Relaxed point defects in Mn3CoSi4 (R3)

Each is one defect in a periodic cell, named by the atoms that it adds and removes. Nearby atoms may have rearranged, and its site needn't be the most stable one. Unless it was free, the lattice is the bulk crystal's, which may come from another functional.

One interstitial S atom (Co8Mn24SSi32, net moment 47.5 μB), relaxed in r2SCAN with the lattice free:
65
Lattice="6.4529 3.7256 5.2454 -6.4529 3.7256 5.2454 0 -7.4511 5.2454" pbc="T T T"
S 0.005 0.001 1.351
Mn 0.649 -2.268 2.608
Mn -2.283 0.578 2.608
Mn 1.648 1.694 2.608
Si 0.005 0.001 3.791
Si -0.055 -3.768 4.395
Si 3.299 1.834 4.395
Si -3.229 1.938 4.395
Mn 0.728 -6.025 5.163
Mn -2.351 -3.243 5.178
Mn 1.567 -1.964 5.197
Mn -2.478 -0.369 5.197
Mn 3.993 -0.417 5.178
Mn 0.926 2.337 5.197
Mn -5.576 2.388 5.163
Mn 4.862 3.641 5.163
Mn -1.627 3.664 5.178
Si -1.619 -5.321 5.834
Si 5.426 1.256 5.834
Si -3.792 4.069 5.834
Si 2.211 -4.391 5.911
Co 0.005 0.001 5.929
Si -4.902 0.287 5.911
Si 2.705 4.108 5.911
Si -0.852 -1.902 6.212
Si 2.082 0.211 6.212
Si -1.215 1.695 6.212
Co 0.075 -3.822 6.708
Co -3.342 1.853 6.708
Co 3.281 1.974 6.708
Si -3.293 -1.871 6.917
Si 3.276 -1.918 6.917
Si 0.032 3.794 6.917
Mn -2.572 -4.145 7.74
Mn 4.884 -0.157 7.74
Mn -2.297 4.306 7.74
Mn 3.926 -4.204 7.779
Mn -5.598 -1.292 7.779
Mn 1.686 5.5 7.779
Mn 0.935 -1.329 7.863
Mn -1.613 -0.139 7.863
Mn 0.692 1.473 7.863
Si -0.622 -5.069 8.584
Si -4.886 -3.482 8.582
Si 1.645 -3.511 8.586
Si 5.467 -2.493 8.582
Si -3.857 0.337 8.586
Si 4.709 1.994 8.584
Si -4.073 3.08 8.584
Si 2.227 3.178 8.586
Si -0.566 5.979 8.582
Si -0.986 -2.446 8.689
Si 2.62 0.367 8.689
Si -1.619 2.084 8.689
Co -3.251 -1.873 9.155
Co 3.256 -1.881 9.155
Co 0.009 3.758 9.155
Si 0.005 0.001 9.683
Mn 0.785 -2.295 10.422
Mn -2.374 0.474 10.422
Mn 1.604 1.825 10.422
Si -1.546 -1.599 11.143
Si 2.166 -0.542 11.143
Si -0.605 2.145 11.143
Co 0.005 0.001 11.971
